Relaxed structures: In0.375Al0.3125Ga0.3125Sb/In0.625Al0.375As0.125Sb0.875 on In0.5Ga0.5Sb(001)

Each layer is strained to the substrate's lattice, and an alloy is one quasirandom cell.

Bulk In0.375Al0.3125Ga0.3125Sb, strained in its (001) plane (5 Al, 5 Ga, 6 In and 16 Sb atoms), relaxed in r2SCAN+rVV10:
32
Lattice="8.935 0 0 0 8.935 0 0 0 12.4805" pbc="T T T"
Al 0.008 4.535 0.769
Al 4.464 4.515 0.784
In 0.003 8.874 0.777
Ga 4.459 8.859 0.791
Sb 2.245 4.571 2.277
Sb 6.694 4.567 2.262
Sb 2.321 8.837 2.368
Sb 6.608 8.846 2.356
In 2.272 2.265 3.903
In 6.663 2.267 3.903
Ga 2.27 6.674 3.901
Al 6.672 6.675 3.895
Sb 0.01 6.625 5.335
Sb 4.461 6.683 5.445
Sb 0.002 2.321 5.536
Sb 4.464 2.236 5.647
Al 0.005 4.537 7.013
Ga 4.462 4.523 7.024
In 0.002 8.877 7.018
Ga 4.46 8.865 7.027
Sb 2.254 4.569 8.514
Sb 6.682 4.568 8.501
Sb 2.321 8.838 8.602
Sb 6.609 8.847 8.591
In 2.274 2.261 10.139
In 6.659 2.265 10.139
Ga 2.273 6.676 10.132
Al 6.667 6.679 10.131
Sb 0.012 6.622 11.568
Sb 4.46 6.687 11.682
Sb 0.002 2.319 11.773
Sb 4.463 2.219 11.887

Bulk In0.625Al0.375As0.125Sb0.875, strained in its (001) plane (6 Al, 2 As, 10 In and 14 Sb atoms), relaxed in r2SCAN+rVV10:
32
Lattice="8.935 0 0 0 8.935 0 0 0 12.6788" pbc="T T T"
In 0.035 8.906 0.768
Al 4.437 8.911 0.75
In 0.023 4.508 0.896
Al 4.446 4.505 0.919
As 6.601 4.478 2.242
Sb 6.614 0.002 2.268
As 2.336 4.565 2.333
Sb 2.327 8.837 2.371
In 2.267 2.338 3.837
In 6.666 2.344 3.827
Al 2.269 6.571 3.813
In 6.669 6.603 3.841
Sb 0.102 6.656 5.379
Sb 4.364 6.662 5.44
Sb 4.47 2.26 5.546
Sb 8.932 2.265 5.483
In 0.038 8.896 7.107
In 4.432 8.894 7.132
In 0.037 4.497 7.167
In 4.436 4.498 7.185
Sb 6.698 4.563 8.798
Sb 6.698 8.84 8.784
Sb 2.24 0.002 8.89
Sb 2.242 4.468 8.9
Al 2.268 2.248 10.386
In 6.659 2.243 10.375
Al 2.265 6.691 10.379
Al 6.664 6.692 10.372
Sb 8.93 6.674 11.789
Sb 0.087 2.268 11.892
Sb 4.465 6.669 11.946
Sb 4.372 2.275 12.046

A superlattice of the two layers (17 Al, 4 As, 7 Ga, 24 In and 44 Sb atoms), relaxed in r2SCAN:
96
Lattice="8.935 0 0 0 8.935 0 0 0 37.7439" pbc="T T T"
In 0.012 8.88 0.662
Ga 4.443 8.871 0.749
Al 0.016 4.51 0.752
Al 4.456 4.498 0.782
Sb 6.699 4.558 2.238
Sb 2.24 4.547 2.274
Sb 2.299 8.849 2.321
Sb 6.624 8.841 2.28
In 6.666 2.249 3.867
In 2.262 2.25 3.902
Ga 2.262 6.678 3.86
Al 6.676 6.681 3.851
Sb 0.006 6.629 5.309
Sb 4.461 6.69 5.407
Sb 8.925 2.314 5.526
Sb 4.471 2.227 5.624
Ga 4.461 4.526 6.996
Al 8.934 4.538 6.991
Ga 4.459 8.861 7.012
In 8.932 8.871 7.008
Sb 2.249 4.571 8.497
Sb 6.681 4.571 8.488
Sb 2.318 8.838 8.591
Sb 6.606 8.845 8.584
In 2.271 2.263 10.135
In 6.662 2.267 10.134
Ga 2.268 6.677 10.127
Al 6.668 6.68 10.125
Sb 0.006 6.63 11.577
Sb 4.462 6.688 11.672
Sb 0.001 2.313 11.783
Sb 4.464 2.222 11.882
Al 0.002 4.538 13.252
Al 4.467 4.52 13.258
Ga 4.461 8.857 13.268
In 8.932 8.872 13.294
Sb 2.248 4.584 14.745
Sb 6.69 4.574 14.749
Sb 2.341 8.835 14.866
Sb 6.586 8.846 14.868
In 2.299 2.287 16.374
In 6.632 2.286 16.408
Ga 2.297 6.663 16.401
Al 6.646 6.664 16.406
Sb 0.014 6.671 17.793
Sb 0.015 2.278 17.971
Sb 4.461 6.641 18.004
Sb 4.446 2.304 18.182
In 0.028 8.888 19.487
Al 4.446 8.896 19.485
In 0.017 4.533 19.631
Al 4.454 4.524 19.708
As 6.612 4.503 21.017
Sb 6.619 8.915 21.016
As 2.326 4.572 21.09
Sb 2.324 8.838 21.097
In 2.264 2.335 22.586
In 6.672 2.337 22.566
Al 2.267 6.583 22.565
In 6.675 6.61 22.629
Sb 8.931 2.263 24.241
Sb 0.114 6.663 24.153
Sb 4.356 6.667 24.206
Sb 4.474 2.261 24.295
In 0.041 4.494 25.932
In 4.437 4.496 25.949
In 0.043 8.901 25.878
In 4.433 8.901 25.9
Sb 6.701 4.563 27.569
Sb 6.701 8.839 27.554
Sb 2.241 0.004 27.665
Sb 2.244 4.467 27.674
Al 6.669 6.694 29.148
Al 2.268 2.247 29.162
In 6.665 2.241 29.151
Al 2.264 6.693 29.155
Sb 8.933 6.678 30.58
Sb 0.093 2.265 30.677
Sb 4.467 6.675 30.721
Sb 4.372 2.267 30.816
In 0.04 8.909 32.25
Al 4.436 8.913 32.217
In 0.028 4.504 32.367
Al 4.447 4.5 32.356
Sb 6.61 0.012 33.743
As 6.581 4.463 33.69
As 2.364 4.563 33.794
Sb 2.336 8.837 33.857
In 2.297 2.348 35.319
In 6.632 2.353 35.313
Al 2.3 6.559 35.288
In 6.642 6.589 35.278
Sb 0.085 6.561 36.792
Sb 8.932 2.355 36.931
Sb 4.386 6.663 36.96
Sb 4.463 2.236 37.101
